Relaxed structures: I-42d SiO2(110) on C2/c BiO2(111)

2 cells of SiO2(110) on 1 of BiO2(111), with [1-10] along [1-10]; the film is strained by +4.7% and −3.8% in the plane and −1.4% along its normal. The learned potential PET-MAD placed the film on the substrate, for up to three pairs of terminations. DFT then relaxed up to 6 Å on each side of the interface, with the rest of the substrate held and the rest of the film rigid, and the same atoms of each slab alone.

The interface (24 Bi, 92 O and 22 Si atoms), relaxed in r2SCAN+rVV10:
138
Lattice="6.6965 0 0 -0.3622 7.5821 0 0 0 51.2" pbc="T T F"
O 0.992 4.728 6.511
O 4.366 3.745 6.703
O 0.344 1.889 6.953
O 4.569 0.092 7.296
O 1.498 7.317 7.535
Bi 6.229 3.757 7.583
Bi 3.258 1.812 7.702
Bi 2.557 5.417 7.794
Bi 6.547 0.064 7.852
O 5.787 5.639 8.566
O 5.105 2.527 8.888
O 1.482 3.647 8.936
O 0.042 0.521 9.847
O 3.192 1.213 9.85
O 1.999 5.986 10.175
Bi 5 2.181 11.003
O 3.674 3.929 10.951
Bi 1.601 4.028 11.03
Bi 1.809 0.25 11.057
O 6.225 4.139 11.067
Bi 4.911 5.876 11.075
O 1.175 2.095 11.833
O 0.023 6.814 12.171
O 3.507 0.025 12.318
O 1.732 4.617 13.062
O 4.854 5.412 13.209
O 4.064 2.547 13.547
O 5.693 0.49 14.304
Bi 3.616 0.61 14.348
Bi 3.435 4.401 14.348
Bi -0.032 6.344 14.302
O 1.538 0.73 14.391
Bi 0.204 2.458 14.394
O 2.805 6.254 15.148
O 2.015 3.39 15.486
O 5.137 4.184 15.633
O 3.725 1.194 16.377
O 0.15 1.988 16.524
O 5.694 6.706 16.862
Bi 1.96 2.92 17.617
O 0.627 4.648 17.619
Bi 5.427 0.977 17.663
Bi 5.246 4.768 17.663
O 3.168 4.888 17.706
Bi 1.834 6.616 17.709
O 4.797 2.83 18.463
O 3.645 7.548 18.801
O 0.432 0.76 18.949
O 5.354 5.352 19.692
O 1.78 6.146 19.84
O 0.99 3.282 20.177
Bi 3.552 7.033 20.886
O 2.639 1.221 20.988
Bi 0.574 1.342 20.977
Bi 0.354 5.139 20.989
O 5.194 1.49 21.055
Bi 3.922 3.184 21.146
O 6.348 6.992 21.65
O 5.691 4.155 22.217
O 2.018 5.308 22.283
O 0.615 1.611 23.102
O 3.854 2.716 23.276
O 3.06 0.174 23.836
Bi 5.595 0.068 23.909
O 4.078 5.634 24.196
Bi 1.979 5.803 24.371
Bi 2.263 2.033 24.45
O 1.205 3.781 24.461
Bi 5.454 3.973 24.456
O -0.072 6.085 24.459
O 5.738 1.123 25.79
O 3.539 3.323 25.852
O 1.64 0.735 25.956
O 2.01 5.511 26.411
Si 0.256 0.879 26.838
Si 3.146 4.48 26.951
O 4.427 5.433 27.279
O 0.534 2.175 27.781
O 6.309 7.173 27.784
O 2.665 3.737 28.291
Si 5.179 6.237 28.475
Si 1.706 2.561 28.838
O 2.567 1.261 29.261
O 5.811 5.024 29.337
O 4.232 7.178 29.419
O 0.976 3.199 30.11
Si 3.712 0.681 30.258
Si 0.118 4.505 30.482
O 4.604 1.943 30.792
O 1.038 5.775 30.81
O 3.026 0.007 31.57
O 6.052 4.004 31.801
Si 4.97 2.851 32.094
Si 1.441 6.642 32.094
O 3.719 3.745 32.601
O 0.19 7.536 32.601
O 5.486 1.852 33.257
O 1.956 5.643 33.257
Si 0.039 0.955 33.763
Si 3.206 4.746 33.763
O 1.215 1.966 34.212
O 4.382 5.756 34.212
O 6.325 0.072 35.052
O 2.796 3.863 35.052
Si 1.622 2.851 35.501
Si 4.789 6.642 35.501
O 0.371 3.745 36.008
O 3.538 7.536 36.008
O 2.137 1.852 36.664
O 5.304 5.643 36.664
Si 3.387 0.955 37.17
Si -0.142 4.746 37.17
O 4.563 1.966 37.619
O 1.034 5.756 37.619
O 2.977 0.072 38.459
O 6.144 3.863 38.459
Si 4.97 2.851 38.908
Si 1.441 6.642 38.908
O 3.719 3.745 39.415
O 0.19 7.536 39.415
O 5.491 1.859 40.076
O 1.962 5.65 40.076
Si 0.043 0.956 40.576
Si 3.211 4.748 40.576
O 1.24 1.939 41.031
O 4.407 5.73 41.031
O 6.308 0.087 41.864
O 2.779 3.878 41.864
Si 1.693 2.78 42.332
Si 4.86 6.571 42.332
O 0.407 3.554 42.952
O 3.574 7.345 42.952
O 2.369 1.783 43.407
O 5.536 5.574 43.407
Si 3.782 1.133 43.793
Si 0.253 4.924 43.793
O 4.853 1.739 44.672
O 1.324 5.53 44.672

The strained slab of I-42d SiO2(110) alone (44 O and 22 Si atoms), relaxed in r2SCAN+rVV10:
66
Lattice="6.6965 0 0 -0.3622 7.5821 0 0 0 33.6" pbc="T T F"
O 3.088 3.714 7.375
Si 3.827 3.977 8.671
O 5.166 2.871 8.912
O 4.37 5.511 9.033
Si 6.184 1.74 9.147
O 1.037 2.032 9.182
O 5.897 0.225 9.459
O 3.048 3.635 10.113
Si 4.681 6.568 10.174
Si 1.735 2.824 10.446
O 0.504 3.752 10.939
O 3.499 7.425 10.891
O 5.483 5.787 11.35
O 2.082 1.69 11.557
Si 3.406 0.887 12.044
Si -0.1 4.811 11.988
O 4.569 1.951 12.452
O 1.086 5.791 12.453
O 6.086 3.943 13.258
O 3.035 0.063 13.379
Si 4.981 2.865 13.747
Si 1.451 6.656 13.747
O 3.729 3.759 14.254
O 0.2 7.55 14.254
O 5.496 1.866 14.91
O 1.967 5.657 14.91
Si 0.049 0.969 15.416
Si 3.216 4.76 15.416
O 1.225 1.979 15.865
O 4.392 5.77 15.865
O 6.336 0.086 16.705
O 2.807 3.877 16.705
Si 1.632 2.865 17.154
Si 4.799 6.656 17.154
O 0.381 3.759 17.661
O 3.548 7.55 17.661
O 2.148 1.866 18.317
O 5.315 5.657 18.317
Si 3.397 0.969 18.823
Si -0.132 4.76 18.823
O 4.574 1.979 19.272
O 1.044 5.77 19.272
O 2.988 0.086 20.112
O 6.155 3.877 20.112
Si 4.981 2.865 20.561
Si 1.451 6.656 20.561
O 3.729 3.759 21.068
O 0.2 7.55 21.068
O 5.501 1.872 21.729
O 1.972 5.664 21.729
Si 0.054 0.97 22.229
Si 3.221 4.761 22.229
O 1.25 1.953 22.684
O 4.418 5.744 22.684
O 6.319 0.101 23.517
O 2.789 3.892 23.517
Si 1.703 2.794 23.985
Si 4.87 6.585 23.985
O 0.417 3.568 24.605
O 3.584 7.359 24.605
O 2.379 1.796 25.06
O 5.546 5.587 25.06
Si 3.793 1.147 25.446
Si 0.263 4.938 25.446
O 4.863 1.753 26.324
O 1.334 5.544 26.324
